Relaxed crystal structures

Ca4Ga3Ge (Pmm2), relaxed in r2SCAN:
{"group": "Pmm2", "cell": {"a": 4.211, "b": 4.452, "c": 11.047}, "sites": [["Ca", "1a", 0, 0, 0], ["Ca", "1b", 0, 0.5, 0.4995], ["Ca", "1c", 0.5, 0, 0.2792], ["Ca", "1d", 0.5, 0.5, 0.7833], ["Ga", "1a", 0, 0, 0.7048], ["Ga", "1b", 0, 0.5, 0.2087], ["Ga", "1c", 0.5, 0, 0.5771], ["Ge", "1d", 0.5, 0.5, 0.0691]]}

Pr4Ga3Ge (Pmm2), relaxed in r2SCAN:
{"group": "Pmm2", "cell": {"a": 4.158, "b": 4.505, "c": 11.391}, "sites": [["Pr", "1a", 0, 0, 0], ["Pr", "1b", 0, 0.5, 0.5004], ["Pr", "1c", 0.5, 0, 0.2822], ["Pr", "1d", 0.5, 0.5, 0.7826], ["Ga", "1a", 0, 0, 0.7112], ["Ga", "1b", 0, 0.5, 0.2109], ["Ga", "1c", 0.5, 0, 0.5722], ["Ge", "1d", 0.5, 0.5, 0.0693]]}

Ba4Ga3Si (Pmm2), no spin, relaxed in r2SCAN:
{"group": "Pmm2", "cell": {"a": 4.382, "b": 4.983, "c": 12.695}, "sites": [["Ba", "1a", 0, 0, 0], ["Ba", "1b", 0, 0.5, 0.4965], ["Ba", "1c", 0.5, 0, 0.2737], ["Ba", "1d", 0.5, 0.5, 0.787], ["Ga", "1a", 0, 0, 0.6934], ["Ga", "1b", 0, 0.5, 0.1928], ["Ga", "1c", 0.5, 0, 0.5895], ["Si", "1d", 0.5, 0.5, 0.0787]]}
